Relaxed structures: Fm-3m ZrN(100) on Im-3m Fe(100)

4 cells of ZrN(100) on 5 of Fe(100), with [01-1] along [02-1]; the film is strained by −1.4% and −1.4% in the plane and +0.7% along its normal. The learned potential PET-MAD placed the film on the substrate, for up to three pairs of terminations. DFT then relaxed up to 6 Å on each side of the interface, with the rest of the substrate held and the rest of the film rigid, and the same atoms of each slab alone.

The interface (45 Fe, 24 N and 24 Zr atoms), relaxed in r2SCAN+rVV10:
93
Lattice="2.855 5.7099 0 -5.7099 2.855 0 0 0 38.4" pbc="T T F"
Fe 0 0 6.577
Fe -2.855 2.855 6.577
Fe 0 2.855 6.577
Fe -2.855 5.71 6.577
Fe 0 5.71 6.577
Fe -1.427 1.427 8.005
Fe -4.282 4.282 8.005
Fe -1.428 4.282 8.005
Fe 1.427 4.282 8.005
Fe -1.427 7.137 8.005
Fe 0 0 9.432
Fe -2.855 2.855 9.432
Fe 0 2.855 9.432
Fe -2.855 5.71 9.432
Fe 0 5.71 9.432
Fe -1.427 1.427 10.86
Fe -4.282 4.282 10.86
Fe -1.428 4.282 10.86
Fe 1.427 4.282 10.86
Fe -1.427 7.137 10.86
Fe 0 0 12.287
Fe -2.855 2.855 12.287
Fe 0 2.855 12.287
Fe -2.855 5.71 12.287
Fe 0 5.71 12.287
Fe -1.436 1.422 13.705
Fe -4.274 4.288 13.705
Fe -1.421 4.274 13.705
Fe 1.428 4.282 13.711
Fe -1.433 7.146 13.705
Fe -0.02 0.035 15.139
Fe 0.019 2.819 15.139
Fe -2.855 2.855 15.104
Fe -2.818 5.729 15.139
Fe -0.035 5.689 15.139
Fe -1.541 1.442 16.577
Fe -1.44 4.17 16.579
Fe -4.17 4.27 16.577
Fe 1.43 4.278 16.555
Fe -1.413 7.25 16.578
Fe -0.134 0.156 17.917
Fe 0.131 2.692 17.924
Fe -0.151 5.579 17.919
Fe -2.691 5.837 17.922
Fe -2.859 2.857 18.202
N -0.005 1.435 20.339
N -2.861 2.861 20.324
Zr -0.739 3.669 20.255
Zr -3.667 4.983 20.258
N -1.433 5.716 20.341
Zr 0.803 6.45 20.256
Zr -2.127 7.763 20.257
N 1.422 4.289 20.553
Zr -2.86 2.861 22.623
N -0.723 3.574 22.582
N -3.574 4.999 22.582
N 0.708 6.433 22.583
N -2.143 7.858 22.582
Zr -0.005 1.434 22.653
Zr 1.422 4.289 22.659
Zr -1.433 5.716 22.653
N -0.005 1.433 24.946
N -2.86 2.861 24.946
Zr -0.719 3.575 24.946
N 1.422 4.288 24.946
Zr -3.574 5.002 24.946
N -1.433 5.716 24.946
Zr 0.708 6.43 24.946
Zr -2.147 7.857 24.946
Zr -0.005 1.433 27.252
Zr -2.86 2.861 27.252
N -0.719 3.575 27.252
Zr 1.422 4.288 27.252
N -3.574 5.002 27.252
Zr -1.433 5.716 27.252
N 0.708 6.43 27.252
N -2.147 7.857 27.252
Zr -0.72 3.574 29.539
Zr -3.575 5.001 29.539
Zr 0.707 6.429 29.539
Zr -2.148 7.856 29.539
N -0.004 1.432 29.571
N -2.859 2.859 29.571
N 1.423 4.287 29.571
N -1.432 5.715 29.571
Zr -0.005 1.433 31.736
Zr -2.86 2.861 31.736
Zr 1.422 4.288 31.736
Zr -1.433 5.716 31.736
N -0.717 3.574 31.95
N -3.572 5.002 31.95
N 0.71 6.429 31.95
N -2.145 7.857 31.95

The strained slab of Fm-3m ZrN(100) alone (24 N and 24 Zr atoms), relaxed in r2SCAN+rVV10:
48
Lattice="2.855 5.7099 0 -5.7099 2.855 0 0 0 25.6" pbc="T T F"
N 0 1.43 6.986
N -2.855 2.857 6.986
N 1.427 4.284 6.986
N -1.427 5.712 6.986
Zr -0.714 3.571 7.163
Zr -3.569 4.998 7.163
Zr 0.714 6.426 7.163
Zr -2.141 7.853 7.163
N -0.714 3.571 9.334
N -3.569 4.998 9.334
N 0.714 6.426 9.334
N -2.141 7.853 9.334
Zr 0 1.43 9.375
Zr -2.855 2.857 9.375
Zr 1.428 4.285 9.375
Zr -1.427 5.712 9.375
N 0 1.43 11.648
N -2.855 2.857 11.648
Zr -0.714 3.571 11.648
N 1.428 4.285 11.648
Zr -3.569 4.998 11.648
N -1.427 5.712 11.648
Zr 0.714 6.426 11.648
Zr -2.141 7.853 11.648
Zr 0 1.43 13.953
Zr -2.855 2.857 13.953
N -0.714 3.571 13.953
Zr 1.428 4.285 13.953
N -3.569 4.998 13.953
Zr -1.427 5.712 13.953
N 0.714 6.426 13.953
N -2.141 7.853 13.953
Zr -0.715 3.57 16.24
Zr -3.57 4.998 16.24
Zr 0.713 6.425 16.24
Zr -2.142 7.853 16.24
N 0.001 1.428 16.273
N -2.854 2.856 16.273
N 1.429 4.283 16.273
N -1.426 5.711 16.273
Zr 0 1.43 18.438
Zr -2.855 2.857 18.438
Zr 1.428 4.285 18.438
Zr -1.427 5.712 18.438
N -0.712 3.571 18.652
N -3.567 4.998 18.652
N 0.716 6.426 18.652
N -2.139 7.853 18.652
